Zr6AlGaSe2 (Amm2)

Zr6AlGaSe2 was derived from Zr3AlS (Cmcm; itself a constructed crystal) by replacing S by Se, then replacing 50% of the Al by Ga in an ordered pattern.

Method
Structure relaxed by r2SCAN in a DFT program. Relaxed separately: the hybrid HSE06 and PBEsol.

Computing times, on virtual CPUs of a shared AMD EPYC server
Method | k-points | One run
r2SCAN | 10×10×4 | 3.7 min on 1 CPU
PBEsol | 10×10×4 | 2.2 min on 1 CPU
r2SCAN+SOC | 10×10×4 | 3 min on 4 CPUs
HSE06 | 10×10×4 | 1.7 min on 16 CPUs
HSE12s | 10×10×4 | 93 s on 16 CPUs
One run is the wall time to compute the 10-atom cell from scratch, at fixed geometry with those k-points, plus any analysis of its bands, orbitals and charges, which differs between methods.

HSE06 tends to make a metal's bands too wide and its moments too large, so a GGA is often nearer to measurement. The density of states is a broadened average over interpolated bands, and can be 20% or more from the value at the Fermi level itself.

Structure
data_Zr6AlGaSe2
_symmetry_space_group_name_H-M 'Amm2'
_symmetry_Int_Tables_number 38
_cell_length_a 9.518
_cell_length_b 3.504
_cell_length_c 12.794
_cell_angle_alpha 90
_cell_angle_beta 90
_cell_angle_gamma 90
loop_
_atom_site_label
_atom_site_fract_x
_atom_site_fract_y
_atom_site_fract_z
Ga1 0.5 0 0.7374
Al1 0 0 0.2627
Se1 0.252 0 0.9991
Zr1 0.5 0 0.0708
Zr2 0 0 0.935
Zr3 0.3079 0 0.3427
Zr4 0.1946 0 0.6552

Properties
Property | r2SCAN | HSE06 | PBEsol
Formation energy (eV/atom) | −0.802 | −0.817 | −0.739
Volume per atom (Å³) | 21.34 | 21.13 | 20.70
Bulk modulus (GPa) | 112 | n/a | 116
Density of states within 0.4 eV of E_F (states/eV per atom) | 0.58 | 0.45 | 0.63
Shear modulus (GPa) | 53 | n/a | 48
Debye temperature from elasticity (K) | 348 | n/a | 331

It has no band gap in r2SCAN, and the states at the Fermi level are mainly Zr d. It has none in HSE06 or HSE12s either. The machine-learned potential MACE-MPA-0 has no result, as it relaxes the crystal to another structure.

Stability
At 0 K, PBEsol finds no imaginary vibration at the zone centre.